Relaxed structures from a DFT study of interstitial Zn in GaAl7N8 (Cm)

They can include metastable forms and reference structures, such as a clean host or a free molecule. Learned potentials proposed many of the starting structures, and made any amorphous part.

A periodic cell (28 Al, 4 Ga, 32 N and 1 Zn atoms), relaxed in HSE06:
65
Lattice="-5.0094 -6.2314 -5.3961 5.0094 -6.2314 5.3961 -5.0098 -6.2314 5.3975" pbc="T T T"
Al -5.019 -7.748 -2.735
N -4.417 -9.326 -1.869
Al -2.558 -9.294 -1.837
N -4.436 -6.227 -1.79
Al -2.537 -6.224 -1.777
Al -2.504 -3.115 -1.783
Zn -1.353 -11.271 -0.699
N -6.839 -12.458 -0.001
Al -4.837 -12.465 0.007
Ga -9.591 -12.377 -0.049
N -1.951 -9.401 0.008
N -6.956 -9.307 -0.045
Ga -5.047 -9.285 -0.038
N -1.959 -6.238 0.016
Ga -0.012 -6.225 0.003
N -1.91 -3.07 0.012
Al 0.003 -3.053 0.007
Al -7.32 -10.876 0.949
N -4.407 -7.751 0.897
Al -2.523 -7.795 0.905
N 0.615 -7.814 0.892
Al -2.51 -4.654 0.889
N 0.604 -4.614 0.886
N 0.684 -1.555 0.918
N -4.612 -10.829 1.007
Al -2.78 -10.861 1.081
N 0.864 -10.775 1.054
Al -0.047 -7.86 2.64
Al -0.039 -4.626 2.637
N -6.922 -14 2.736
Al -5.03 -14.029 2.744
N -1.905 -13.99 2.667
N -1.909 -10.903 2.719
Al 0.033 -10.894 2.701
N -1.891 -7.874 2.66
Al -4.975 -7.773 2.695
N -1.897 -4.615 2.66
N -6.901 -10.911 2.799
Al -5.058 -10.886 2.801
N -4.136 -6.286 3.408
Al 2.218 -6.362 3.456
Al -2.3 -6.245 3.544
N 0.382 -6.245 3.455
N -4.397 -15.576 3.598
Al -2.504 -15.555 3.565
N -4.383 -12.461 3.57
Al -2.49 -12.466 3.608
N -4.421 -9.324 3.619
Al -2.526 -9.346 3.62
N 0.615 -9.333 3.587
Al -4.901 -15.625 5.423
N -1.911 -12.456 5.409
Al -0.005 -12.456 5.399
N -1.969 -9.359 5.407
Ga -0.036 -9.368 5.402
N 2.238 -6.2 5.365
Al -2.505 -14.025 6.277
Al -2.52 -10.906 6.292
N 0.609 -10.939 6.298
Al -2.417 -7.771 6.306
Al 2.393 -7.793 6.308
N 0.503 -7.84 6.38
N -1.908 -14.03 8.081
N -1.941 -10.942 8.122
Al 0.107 -10.949 8.1

A periodic cell (28 Al, 4 Ga, 32 N and 1 Zn atoms, charge -1, net moment 1 μB), relaxed in HSE06:
65
Lattice="-5.0094 -6.2314 -5.3961 5.0094 -6.2314 5.3961 -5.0098 -6.2314 5.3975" pbc="T T T"
Al -5.047 -7.76 -2.592
N -4.36 -9.329 -1.83
Al -2.468 -9.344 -1.805
N -4.406 -6.202 -1.772
Al -2.508 -6.225 -1.783
Al -2.304 -3.125 -1.828
N -7.005 -12.475 0.028
Ga -0.026 -12.393 -0.019
Ga -5.014 -9.369 -0.003
N -6.962 -9.343 0.022
N -1.905 -9.35 -0.003
Al 0.001 -9.33 0.016
N -1.912 -6.261 -0.014
N -1.784 -3.123 0.004
N -4.395 -10.973 0.869
Al -7.544 -10.891 0.918
Al -2.506 -10.922 0.867
N 0.591 -10.848 0.921
N -4.406 -7.757 0.866
Al -2.518 -7.789 0.869
N 0.62 -7.825 0.933
Al -2.331 -4.683 0.921
N 0.554 -4.71 0.961
N 0.399 -1.467 1.023
Al -5.052 -10.991 2.621
Al -5.03 -7.748 2.628
N -6.91 -14.011 2.706
Al -4.967 -14.029 2.682
N -6.897 -10.978 2.666
N -1.913 -10.912 2.675
Al 0.031 -10.87 2.724
N -1.973 -7.824 2.678
Al 0.035 -4.665 2.726
N -1.882 -14.027 2.794
Al 0.117 -7.813 2.765
N -1.853 -4.656 2.757
N -4.628 -9.375 3.42
Al -2.791 -9.448 3.425
N 0.872 -9.403 3.458
Al 2.547 -6.19 3.549
N -4.413 -15.579 3.62
Al -2.514 -15.575 3.622
N -4.381 -12.463 3.572
Al -2.494 -12.461 3.606
N -4.41 -6.224 3.551
Al -2.541 -6.186 3.565
N 0.685 -6.18 3.566
Zn -1.314 -8.165 4.69
N -2.823 -9.249 5.32
N 3.074 -6.203 5.348
Ga -4.995 -12.488 5.404
N -1.897 -12.417 5.403
Al 0.023 -12.409 5.412
Ga 0.325 -9.423 5.44
Al -4.813 -9.334 5.386
Al 0.112 -6.34 5.369
Al -2.502 -13.992 6.297
Al -2.532 -10.84 6.263
Al 2.694 -7.785 6.331
N 0.829 -11.04 6.395
N 0.864 -7.716 6.434
Al -2.775 -7.707 6.455
N -1.864 -10.858 8.047
N -1.879 -13.964 8.061
Al 0.03 -10.877 8.065

A periodic cell (28 Al, 4 Ga, 32 N and 1 Zn atoms, charge -2), relaxed in HSE06:
65
Lattice="-5.0094 -6.2314 -5.3961 5.0094 -6.2314 5.3961 -5.0098 -6.2314 5.3975" pbc="T T T"
Al -5.065 -7.758 -2.644
Al -2.211 -3.1 -1.933
N -4.4 -9.322 -1.83
Al -2.507 -9.331 -1.792
N -4.433 -6.182 -1.79
Al -2.513 -6.19 -1.772
N -1.997 -12.464 0.007
N -6.96 -12.441 0.017
Ga -5.029 -9.355 -0.001
N -6.97 -9.321 0.03
N -1.899 -9.339 0.006
N -1.868 -6.275 -0.029
Al -4.992 -6.241 0.033
N -1.85 -3.117 -0.022
N 0.583 -10.906 0.829
Al -7.547 -10.874 0.922
N -4.399 -10.93 0.869
Al -2.523 -10.897 0.879
N -4.378 -7.798 0.873
Al -2.49 -7.777 0.894
N 0.614 -7.795 0.898
Al -2.274 -4.728 0.959
N 0.523 -4.697 0.977
N 0.423 -1.449 0.986
Al -0.008 -10.897 2.591
N -6.993 -13.964 2.736
Al -5.039 -14.042 2.707
N -6.816 -10.98 2.658
Al -4.957 -10.944 2.653
N -1.914 -10.879 2.681
N -1.894 -7.788 2.699
Al 0.032 -7.846 2.708
Al -4.957 -7.725 2.65
N -1.923 -14.019 2.75
Al 0.032 -4.692 2.762
N -1.833 -4.648 2.79
N 1.001 -9.392 3.029
N -4.488 -9.337 3.492
N -4.398 -6.182 3.526
N -4.4 -15.558 3.642
Al -2.526 -15.572 3.626
N -4.355 -12.454 3.567
Al -2.484 -12.44 3.612
Al -2.527 -9.322 3.609
N 0.567 -6.287 3.619
Al 2.458 -6.265 3.629
Al -2.515 -6.209 3.594
Zn 0.81 -10.022 4.813
Al -4.999 -15.565 5.399
Ga -4.976 -12.478 5.37
N -1.905 -12.415 5.43
Al -4.778 -9.309 5.406
N -2.69 -9.221 5.445
Al -0.027 -6.252 5.406
Ga -0.718 -9.178 6.041
Al -2.517 -13.994 6.324
Al 2.51 -7.804 6.314
N 0.947 -11.247 6.417
Al -2.574 -10.881 6.38
Al -2.741 -7.623 6.385
N 0.653 -7.611 6.402
Al -0.063 -10.767 7.948
N -1.813 -13.929 8.063
N -2.019 -10.948 8.193
Ga -0.083 -12.423 10.699

A periodic cell (28 Al, 4 Ga, 32 N and 1 Zn atoms, charge -4), relaxed in HSE06:
65
Lattice="-5.0094 -6.2314 -5.3961 5.0094 -6.2314 5.3961 -5.0098 -6.2314 5.3975" pbc="T T T"
Al -4.91 -7.825 -2.779
N -4.583 -6.176 -1.953
Al -2.326 -6.177 -1.887
N -4.421 -9.368 -1.826
Al -2.559 -9.385 -1.817
N -6.927 -9.299 -0.084
N -1.902 -9.318 -0.051
N -2.624 -6.13 -0.072
N -6.917 -12.448 0.005
Al -5.018 -12.443 0.046
N -2.02 -12.446 -0.009
Al -0.004 -9.384 0.016
Ga -5.006 -9.293 -0.008
Al -0.035 -3.172 -0.017
N -1.922 -3.07 0.005
Al -4.565 -6.202 0.059
Ga -0.014 -6.611 0.63
N 0.615 -11.001 0.711
Al -7.577 -10.822 0.779
N 0.575 -1.619 0.812
N -4.401 -10.899 0.915
Al -2.482 -10.851 0.911
Al -2.379 -7.71 0.937
Al -2.545 -4.599 0.917
N -4.295 -7.865 0.986
N 0.638 -4.55 1.006
N 0.848 -8.52 1.384
N -1.608 -10.705 2.528
Al 0.267 -10.68 2.539
N -7.139 -14.135 2.592
Al -5.239 -10.805 2.595
N -7.182 -10.709 2.573
Al -5.23 -14.032 2.674
N -1.801 -14.009 2.656
Al -5.008 -7.768 2.673
Al -0.047 -4.69 2.708
N -1.94 -4.637 2.724
Al -0.109 -7.876 2.82
N -2.008 -7.848 2.838
N -5.458 -12.402 3.361
N -4.4 -6.219 3.532
N -4.455 -15.5 3.604
Al -2.53 -15.478 3.563
Al -1.618 -12.293 3.632
Al -2.586 -9.51 3.596
N -4.518 -9.357 3.575
Al 2.441 -9.214 3.589
Al -2.514 -6.229 3.599
N 0.558 -6.238 3.636
Al 2.456 -6.222 3.579
N 0.609 -9.308 3.801
Zn -3.804 -12.182 4.247
Ga 4.931 -6.3 5.328
N -1.989 -9.381 5.392
Ga -0.07 -9.338 5.513
N -1.437 -12.475 5.563
Al -2.47 -11.009 6.238
Al -2.574 -7.818 6.21
Al -2.519 -13.96 6.25
Al 2.478 -7.756 6.337
N 0.584 -7.717 6.382
N 0.617 -10.788 6.471
N -1.87 -13.944 8.118
N -1.926 -10.918 8.119
Al -0.041 -10.877 8.151

A periodic cell (28 Al, 4 Ga, 32 N and 1 Zn atoms, charge -3, net moment 1 μB), relaxed in HSE06:
65
Lattice="-5.0094 -6.2314 -5.3961 5.0094 -6.2314 5.3961 -5.0098 -6.2314 5.3975" pbc="T T T"
Al -4.891 -7.863 -2.783
N -4.648 -6.222 -1.925
Al -2.311 -6.197 -1.924
N -4.404 -9.38 -1.803
Al -2.547 -9.399 -1.781
N -6.921 -9.313 -0.067
N -2.664 -6.162 -0.114
N -6.925 -12.448 0.014
N -1.991 -12.444 0.028
Ga -4.997 -9.311 -0.011
N -1.885 -9.297 -0.003
Al -0.006 -3.181 -0.003
N -1.907 -3.113 0.001
Al -5.013 -12.444 0.073
Al -4.613 -6.211 0.06
Ga -0.163 -6.365 0.662
N 0.582 -10.885 0.79
Al -7.587 -10.831 0.795
N 0.579 -1.598 0.801
N -4.385 -10.889 0.905
Al -2.484 -10.858 0.932
Al -2.455 -7.718 0.923
Al -2.55 -4.635 0.916
N -4.353 -7.858 1.015
N 0.731 -4.515 1.055
N 0.874 -8.127 1.194
Al -5.259 -10.769 2.548
N -7.161 -14.18 2.584
Al -5.248 -14.094 2.587
N -1.765 -14.084 2.632
N -1.736 -10.798 2.623
Al 0.145 -10.797 2.613
N -7.18 -10.69 2.571
Al -4.975 -7.782 2.741
Al -0.035 -4.698 2.735
N -1.944 -4.639 2.73
N -1.971 -7.824 2.79
Al -0.051 -7.783 2.764
N -5.491 -12.421 3.141
N -4.447 -15.493 3.601
Al -2.525 -15.494 3.567
N -4.461 -9.407 3.592
Al -2.544 -9.43 3.583
Al 2.445 -9.244 3.61
N -4.374 -6.21 3.569
Al -2.49 -6.221 3.601
Al 2.483 -6.222 3.627
Al -1.711 -12.437 3.665
N 0.59 -9.309 3.663
N 0.59 -6.227 3.681
Zn -3.937 -12.408 4.13
Al -4.985 -15.501 5.415
N -1.968 -9.381 5.367
Ga -0.042 -9.345 5.425
Ga 4.953 -6.235 5.369
N -1.52 -12.465 5.597
Al -2.575 -7.827 6.203
Al -2.358 -13.999 6.337
Al -2.417 -10.956 6.313
N 0.605 -7.762 6.321
Al 2.503 -7.785 6.331
N 0.6 -10.795 6.44
N -1.835 -13.967 8.185
N -1.887 -10.924 8.164
Al -0.009 -10.877 8.156

A periodic cell (28 Al, 4 Ga, 32 N and 1 Zn atoms, charge +2), relaxed in DD-RSH-CAM:
65
Lattice="-5.0094 -6.2314 -5.3961 5.0094 -6.2314 5.3961 -5.0098 -6.2314 5.3975" pbc="T T T"
Al -4.919 -7.724 -2.608
N -4.4 -9.364 -1.846
Al -2.496 -9.363 -1.782
N -4.397 -6.199 -1.77
Al -2.496 -6.208 -1.793
Al -5.049 -12.452 0.001
N -6.973 -9.364 -0.013
Ga -5.026 -9.364 0.008
N -1.907 -9.363 0.004
Al -0.001 -9.363 0.007
N -1.97 -6.229 -0.004
Ga -0.018 -6.225 -0.007
N -2.286 -3.132 0.029
Ga -0.018 -0.038 -0.007
N -4.401 -10.956 0.9
Al -7.526 -10.904 0.901
Al -2.509 -10.926 0.87
N 0.607 -10.908 0.902
N -4.4 -7.772 0.9
Al -2.509 -7.8 0.87
N 0.608 -7.818 0.901
Al -2.701 -4.763 0.87
N 0.652 -4.629 0.944
N 0.651 -1.634 0.945
Zn -0.883 -3.13 1.305
N -1.872 -14.076 2.636
N -1.871 -10.966 2.649
N -1.871 -7.761 2.649
N -1.873 -4.65 2.638
N -6.93 -14.021 2.742
Al -5.043 -14.028 2.746
N -6.906 -10.906 2.696
Al -5.002 -10.921 2.679
Al 0.011 -10.927 2.669
Al -5.002 -7.806 2.679
Al 0.011 -7.8 2.668
Al 0.089 -4.773 2.786
Al -2.378 -9.363 3.402
N -4.296 -9.364 3.475
N 0.551 -9.363 3.531
N -4.43 -15.595 3.596
Al -2.542 -15.594 3.611
N -4.385 -12.469 3.558
Al -2.493 -12.487 3.57
Al 2.48 -9.364 3.588
N -4.385 -6.257 3.558
N 0.613 -6.296 3.626
Al 2.513 -6.287 3.604
Al -2.493 -6.24 3.57
Al -4.045 -9.363 5.252
N -1.923 -12.515 5.371
Al -0.039 -12.507 5.398
N -2.108 -9.364 5.356
Ga 0.002 -9.364 5.374
N 3.039 -6.266 5.393
N -1.924 -6.212 5.371
Al -2.516 -14.055 6.297
N 0.45 -10.975 6.336
N 0.449 -7.753 6.336
Al 2.307 -7.732 6.266
Al -2.402 -11.012 6.354
Al -2.404 -7.716 6.353
N -1.896 -14.053 8.092
N -1.921 -10.937 8.141
Al -0.034 -10.93 8.142

A periodic cell (28 Al, 4 Ga, 32 N and 1 Zn atoms, charge +1, net moment 1 μB), relaxed in DD-RSH-CAM:
65
Lattice="-5.0094 -6.2314 -5.3961 5.0094 -6.2314 5.3961 -5.0098 -6.2314 5.3975" pbc="T T T"
Al -5.031 -7.764 -2.715
N -4.422 -9.334 -1.854
Al -2.562 -9.292 -1.831
N -4.438 -6.229 -1.805
Al -2.539 -6.225 -1.787
Zn -1.222 -11.209 -0.727
N -6.944 -12.461 0.001
Al -4.939 -12.464 0.011
N -2.523 -12.436 -0.019
N -1.923 -9.408 0.005
N -6.98 -9.31 -0.028
Ga -5.055 -9.302 -0.024
N -1.963 -6.243 0.005
Ga -0.014 -6.211 0.001
N -1.913 -3.083 0.007
Al -0.004 -3.085 0.005
N -4.408 -7.756 0.903
Al -2.523 -7.797 0.9
N 0.622 -7.781 0.922
Al -2.499 -4.66 0.876
N 0.608 -4.621 0.91
N 0.678 -1.605 0.941
Al -7.385 -10.857 0.951
N -4.584 -10.873 0.979
N 0.759 -10.794 1.004
Al -2.75 -10.888 1.058
N -6.915 -14.006 2.734
Al -5.024 -14.013 2.729
N -1.914 -14 2.679
N -1.924 -10.9 2.719
Al 0 -10.895 2.707
N -1.908 -7.85 2.668
Al -5.003 -7.785 2.69
Al -0.052 -7.835 2.664
N -1.911 -4.63 2.664
Al -0.041 -4.636 2.659
N -6.919 -10.906 2.769
Al -5.062 -10.891 2.777
N -4.234 -6.258 3.441
Al 2.252 -6.349 3.501
Al -2.358 -6.239 3.526
N 0.412 -6.238 3.52
N -4.408 -15.574 3.593
Al -2.507 -15.558 3.57
N -4.391 -12.456 3.568
Al -2.498 -12.464 3.609
N -4.431 -9.329 3.612
Al -2.535 -9.348 3.617
N 0.608 -9.333 3.562
Al 2.499 -9.345 3.609
Al -4.889 -15.535 5.428
N -1.907 -12.455 5.407
Al -0.003 -12.462 5.386
N -1.96 -9.366 5.404
Ga -0.024 -9.356 5.38
Ga -4.453 -6.225 5.388
Al -2.499 -14.006 6.29
Al -2.514 -10.912 6.296
N 0.622 -10.935 6.267
Al -2.423 -7.817 6.328
Al 2.421 -7.794 6.308
N 0.519 -7.8 6.35
Al 0.115 -10.911 8.028
N -1.918 -14.025 8.089
N -1.916 -10.936 8.136

A periodic cell (28 Al, 4 Ga, 32 N and 1 Zn atoms), relaxed in DD-RSH-CAM:
65
Lattice="-5.0094 -6.2314 -5.3961 5.0094 -6.2314 5.3961 -5.0098 -6.2314 5.3975" pbc="T T T"
Al -5.018 -7.749 -2.736
N -4.418 -9.327 -1.869
Al -2.56 -9.293 -1.838
N -4.436 -6.227 -1.792
Al -2.536 -6.224 -1.777
Al -2.505 -3.115 -1.784
Zn -1.354 -11.271 -0.7
N -6.848 -12.458 0
Al -4.838 -12.465 0.009
Ga -9.579 -12.382 -0.046
N -1.952 -9.403 0.008
N -6.957 -9.305 -0.044
Ga -5.046 -9.286 -0.035
N -1.96 -6.238 0.016
Ga -0.01 -6.224 0.003
N -1.912 -3.069 0.011
Al 0.004 -3.053 0.008
Al -2.525 -7.794 0.905
N 0.617 -7.814 0.895
N -4.407 -7.749 0.899
Al -2.509 -4.654 0.889
N 0.604 -4.612 0.888
N 0.691 -1.563 0.923
Al -7.323 -10.872 0.951
N -4.612 -10.831 1.01
Al -2.784 -10.864 1.08
N 0.865 -10.772 1.054
Al -0.048 -7.859 2.64
Al -0.039 -4.626 2.637
N -6.92 -14.001 2.738
Al -5.029 -14.03 2.744
N -1.907 -13.99 2.666
N -1.913 -10.902 2.717
Al 0.033 -10.893 2.699
N -1.89 -7.874 2.659
Al -4.974 -7.772 2.695
N -1.896 -4.615 2.659
N -6.9 -10.91 2.8
Al -5.059 -10.885 2.801
N -4.134 -6.285 3.405
Al 2.213 -6.362 3.458
Al -2.301 -6.245 3.54
N 0.381 -6.246 3.454
N -4.396 -15.58 3.6
Al -2.503 -15.555 3.565
N -4.383 -12.461 3.568
Al -2.491 -12.465 3.607
N -4.422 -9.324 3.619
Al -2.526 -9.345 3.619
N 0.615 -9.332 3.583
Al -4.895 -15.621 5.427
N -1.911 -12.455 5.408
Al -0.004 -12.456 5.398
N -1.967 -9.361 5.405
Ga -0.033 -9.369 5.401
N 2.228 -6.197 5.363
Al -2.504 -14.024 6.277
Al -2.52 -10.905 6.292
N 0.611 -10.941 6.296
Al -2.414 -7.777 6.309
Al 2.389 -7.789 6.306
N 0.502 -7.839 6.382
N -1.911 -14.029 8.081
Al 0.112 -10.95 8.094
N -1.941 -10.942 8.123

A periodic cell (28 Al, 4 Ga, 32 N and 1 Zn atoms, charge -1, net moment 1 μB), relaxed in DD-RSH-CAM:
65
Lattice="-5.0094 -6.2314 -5.3961 5.0094 -6.2314 5.3961 -5.0098 -6.2314 5.3975" pbc="T T T"
Al -5.047 -7.759 -2.592
N -4.36 -9.329 -1.832
Al -2.469 -9.344 -1.805
N -4.407 -6.202 -1.772
Al -2.508 -6.226 -1.782
Al -2.304 -3.127 -1.832
N -7.006 -12.483 0.025
Ga -0.025 -12.394 -0.018
Ga -5.012 -9.366 -0.002
N -6.962 -9.346 0.023
N -1.905 -9.348 -0.002
Al 0.003 -9.331 0.016
N -1.912 -6.262 -0.013
N -1.791 -3.123 0.004
N -4.393 -10.972 0.871
Al -7.544 -10.896 0.917
Al -2.505 -10.921 0.868
N 0.591 -10.847 0.921
N -4.406 -7.753 0.868
Al -2.518 -7.788 0.872
N 0.622 -7.826 0.932
Al -2.331 -4.688 0.923
N 0.552 -4.709 0.963
N 0.398 -1.468 1.026
Al -5.053 -10.99 2.62
Al -5.032 -7.748 2.628
N -6.913 -14.011 2.706
Al -4.966 -14.029 2.681
N -6.896 -10.98 2.665
N -1.916 -10.911 2.675
Al 0.032 -10.868 2.724
N -1.973 -7.825 2.685
Al 0.036 -4.666 2.725
N -1.881 -14.027 2.795
Al 0.124 -7.813 2.762
N -1.852 -4.657 2.758
Al -2.798 -9.45 3.427
N -4.63 -9.376 3.418
N 0.875 -9.402 3.454
N -4.412 -6.222 3.548
Al 2.549 -6.189 3.549
N -4.412 -15.579 3.618
Al -2.512 -15.575 3.623
N -4.381 -12.463 3.569
Al -2.495 -12.462 3.606
Al -2.545 -6.186 3.564
N 0.688 -6.18 3.566
Zn -1.317 -8.169 4.692
N -2.835 -9.248 5.318
N 3.073 -6.201 5.349
Ga -4.994 -12.487 5.403
N -1.899 -12.418 5.403
Al 0.024 -12.407 5.413
Ga 0.341 -9.42 5.439
Al -4.814 -9.334 5.388
Al 0.121 -6.335 5.371
Al -2.502 -13.995 6.296
Al -2.535 -10.837 6.261
Al 2.694 -7.781 6.333
N 0.833 -11.04 6.395
N 0.867 -7.71 6.436
Al -2.781 -7.713 6.456
N -1.866 -10.857 8.048
N -1.879 -13.964 8.06
Al 0.029 -10.875 8.061

A periodic cell (28 Al, 4 Ga, 32 N and 1 Zn atoms, charge -2), relaxed in DD-RSH-CAM:
65
Lattice="-5.0094 -6.2314 -5.3961 5.0094 -6.2314 5.3961 -5.0098 -6.2314 5.3975" pbc="T T T"
Al -5.065 -7.755 -2.643
Al -2.211 -3.098 -1.943
N -4.4 -9.32 -1.832
Al -2.507 -9.333 -1.796
N -4.43 -6.176 -1.787
Al -2.508 -6.194 -1.775
N -1.999 -12.464 0.005
N -6.962 -12.442 0.018
Ga -5.027 -9.355 0
N -6.97 -9.322 0.031
N -1.899 -9.34 0.003
N -1.869 -6.276 -0.031
Al -4.99 -6.242 0.038
N -1.862 -3.122 -0.025
N 0.583 -10.905 0.83
Al -7.547 -10.873 0.922
N -4.399 -10.931 0.871
Al -2.524 -10.898 0.878
N -4.378 -7.798 0.875
Al -2.491 -7.779 0.892
N 0.613 -7.796 0.898
Al -2.279 -4.736 0.964
N 0.523 -4.696 0.98
N 0.42 -1.452 0.989
Al -0.006 -10.891 2.59
N -6.992 -13.966 2.731
Al -5.034 -14.041 2.708
N -6.814 -10.979 2.657
Al -4.957 -10.943 2.654
N -1.914 -10.88 2.679
N -1.895 -7.787 2.696
Al 0.034 -7.849 2.71
Al -4.956 -7.725 2.651
N -1.923 -14.018 2.75
Al 0.03 -4.691 2.762
N -1.833 -4.649 2.791
N 1.007 -9.391 3.023
N -4.487 -9.338 3.493
N -4.398 -6.186 3.529
N -4.398 -15.557 3.643
Al -2.524 -15.572 3.627
N -4.356 -12.452 3.568
Al -2.485 -12.439 3.611
Al -2.524 -9.321 3.612
N 0.567 -6.286 3.62
Al 2.458 -6.264 3.627
Al -2.515 -6.21 3.595
Zn 0.829 -10.016 4.819
Al -4.997 -15.565 5.399
Ga -4.976 -12.477 5.373
N -1.906 -12.418 5.429
Al -4.777 -9.31 5.408
N -2.694 -9.22 5.449
Al -0.025 -6.251 5.408
Ga -0.725 -9.166 6.028
Al -2.519 -13.997 6.323
Al 2.508 -7.802 6.314
N 0.947 -11.252 6.421
Al -2.578 -10.883 6.381
Al -2.751 -7.622 6.384
N 0.651 -7.608 6.406
Al -0.06 -10.768 7.946
N -1.811 -13.929 8.061
N -2.02 -10.95 8.193
Ga -0.084 -12.422 10.703

A periodic cell (28 Al, 4 Ga, 32 N and 1 Zn atoms, charge -4), relaxed in DD-RSH-CAM:
65
Lattice="-5.0094 -6.2314 -5.3961 5.0094 -6.2314 5.3961 -5.0098 -6.2314 5.3975" pbc="T T T"
Al -4.947 -7.85 -2.773
N -4.781 -6.215 -1.915
Al -2.12 -6.18 -1.934
N -4.412 -9.38 -1.847
Al -2.551 -9.389 -1.783
N -2.67 -6.136 -0.179
N -6.909 -9.31 -0.063
N -6.933 -12.444 0.039
N -1.98 -12.443 0.04
Ga -4.977 -9.277 -0.047
N -1.88 -9.281 -0.016
Al -4.631 -6.212 0.029
Al -0.013 -3.193 0.002
N -1.909 -3.119 0.006
Al -5.013 -12.438 0.135
Ga -0.164 -6.494 0.65
N 0.591 -10.873 0.794
Al -7.584 -10.821 0.814
N 0.581 -1.609 0.824
N -4.352 -10.834 0.854
Al -2.466 -10.829 0.914
Al -2.412 -7.677 0.935
Al -2.557 -4.648 0.908
N -4.335 -7.831 1.01
N 0.687 -4.577 1.029
N 0.913 -8.173 1.281
Al -5.212 -10.705 2.49
N -7.118 -14.174 2.61
Al -5.199 -14.118 2.583
N -1.809 -14.099 2.631
Al 0.132 -10.794 2.617
N -7.156 -10.668 2.581
N -1.721 -10.741 2.585
Al -4.961 -7.761 2.743
N -1.953 -4.655 2.732
Al -0.047 -4.749 2.717
Al -0.08 -7.772 2.78
N -5.407 -12.39 2.867
N -2.01 -7.841 2.852
N -4.429 -15.522 3.597
Al -2.52 -15.515 3.57
Al -1.765 -12.389 3.648
Al -2.56 -9.453 3.608
N -4.471 -9.386 3.597
Al 2.432 -9.238 3.614
N -4.378 -6.202 3.587
Al -2.494 -6.228 3.623
Al 2.475 -6.222 3.644
N 0.581 -9.32 3.679
N 0.589 -6.231 3.731
Zn -4.005 -12.38 4.149
Al -4.973 -15.456 5.419
N -1.982 -9.396 5.402
Ga -0.052 -9.37 5.429
Ga 4.964 -6.231 5.388
N -1.555 -12.487 5.621
Al -2.57 -7.83 6.234
Al -2.455 -10.985 6.308
N 0.617 -7.799 6.301
Al 2.498 -7.792 6.326
Al -2.352 -14.011 6.369
N 0.593 -10.823 6.444
N -1.816 -13.961 8.214
N -1.903 -10.925 8.168
Al -0.02 -10.89 8.157

A periodic cell (28 Al, 4 Ga, 32 N and 1 Zn atoms, charge -3, net moment 1 μB), relaxed in DD-RSH-CAM:
65
Lattice="-5.0094 -6.2314 -5.3961 5.0094 -6.2314 5.3961 -5.0098 -6.2314 5.3975" pbc="T T T"
Al -4.896 -7.868 -2.782
N -4.672 -6.223 -1.928
Al -2.284 -6.198 -1.925
N -4.403 -9.38 -1.803
Al -2.548 -9.4 -1.78
N -6.921 -9.313 -0.065
N -2.681 -6.162 -0.126
N -6.928 -12.449 0.02
N -1.989 -12.446 0.034
Ga -4.995 -9.308 -0.012
N -1.887 -9.298 -0.001
Al -0.002 -3.18 0.001
N -1.906 -3.116 0.002
Al -5.012 -12.445 0.078
Al -4.62 -6.21 0.06
Ga -0.145 -6.359 0.663
N 0.582 -10.881 0.798
Al -7.59 -10.829 0.798
N 0.58 -1.596 0.806
N -4.389 -10.885 0.902
Al -2.488 -10.858 0.935
Al -2.462 -7.714 0.916
Al -2.556 -4.641 0.914
N -4.358 -7.853 1.018
N 0.736 -4.515 1.061
N 0.868 -8.108 1.187
Al -5.26 -10.768 2.544
N -7.157 -14.186 2.584
Al -5.248 -14.099 2.579
N -1.764 -14.093 2.632
N -1.74 -10.793 2.624
Al 0.136 -10.796 2.615
N -7.175 -10.687 2.57
Al -4.973 -7.779 2.745
Al -0.035 -4.695 2.737
N -1.945 -4.642 2.731
N -1.969 -7.819 2.786
Al -0.047 -7.781 2.763
N -5.483 -12.424 3.107
N -4.449 -15.493 3.602
Al -2.525 -15.499 3.569
N -4.462 -9.409 3.594
Al -2.542 -9.422 3.582
Al 2.445 -9.246 3.61
N -4.375 -6.211 3.575
Al -2.492 -6.221 3.605
Al 2.483 -6.222 3.634
Al -1.692 -12.44 3.66
N 0.592 -9.307 3.654
N 0.589 -6.225 3.685
Zn -3.932 -12.413 4.115
Al -4.985 -15.5 5.418
N -1.964 -9.381 5.365
Ga -0.037 -9.35 5.417
Ga 4.956 -6.233 5.375
N -1.533 -12.464 5.598
Al -2.577 -7.833 6.205
Al -2.358 -14.003 6.344
Al -2.413 -10.949 6.322
N 0.604 -7.769 6.315
Al 2.503 -7.788 6.333
N 0.595 -10.797 6.441
N -1.834 -13.967 8.19
N -1.883 -10.926 8.17
Al -0.005 -10.88 8.158

A periodic cell (28 Al, 4 Ga and 32 N atoms), relaxed in DD-RSH-CAM:
64
Lattice="-5.0094 -6.2314 -5.3961 5.0094 -6.2314 5.3961 -5.0098 -6.2314 5.3975" pbc="T T T"
Al -5.014 -7.789 -2.7
N -4.396 -9.344 -1.841
Al -2.499 -9.348 -1.804
N -4.436 -6.229 -1.805
Al -2.525 -6.23 -1.82
Al -2.499 -3.111 -1.804
Al -5.015 -12.46 0.004
N -1.968 -12.461 0.002
N -6.978 -9.345 -0.008
Ga -5.024 -9.346 -0.005
N -1.914 -9.345 -0.001
Al -0.004 -9.346 -0.001
N -1.976 -6.227 0.001
Ga -0.024 -6.23 -0.001
N -1.915 -3.115 0
Al -0.005 -3.113 -0.001
Al -7.523 -10.903 0.903
N -4.407 -10.933 0.918
Al -2.513 -10.899 0.905
N 0.601 -10.874 0.915
N -4.416 -7.755 0.917
Al -2.522 -7.79 0.902
N 0.599 -7.82 0.919
Al -2.521 -4.669 0.901
N 0.601 -4.64 0.918
N 0.6 -1.586 0.916
N -6.92 -14.019 2.698
Al -5.018 -14.017 2.697
N -1.91 -14.025 2.702
N -6.919 -10.903 2.698
Al -5.017 -10.906 2.698
N -1.91 -10.898 2.702
Al -0.002 -10.902 2.696
Al -5.016 -7.786 2.699
N -1.909 -7.789 2.699
Al -0.007 -7.79 2.7
N -1.907 -4.67 2.694
Al -0.006 -4.67 2.699
N -4.431 -15.576 3.592
Al -2.526 -15.583 3.587
N -4.397 -12.462 3.558
Al -2.5 -12.462 3.596
N -4.43 -9.347 3.593
Al -2.525 -9.341 3.589
N 0.612 -9.346 3.557
N -4.399 -6.229 3.556
Al -2.501 -6.228 3.59
N 0.58 -6.229 3.596
Al 2.485 -6.23 3.596
N -1.911 -12.463 5.4
Al -0.013 -12.461 5.393
N -1.971 -9.345 5.391
Ga -0.016 -9.345 5.392
N -1.917 -6.229 5.395
Ga 4.995 -6.23 5.391
Al -2.516 -14.019 6.301
Al -2.514 -10.905 6.299
N 0.595 -10.935 6.313
Al -2.515 -7.786 6.299
N 0.601 -7.758 6.314
Al 2.495 -7.792 6.301
N -1.909 -14.011 8.099
N -1.911 -10.911 8.098
Al -0.008 -10.906 8.093
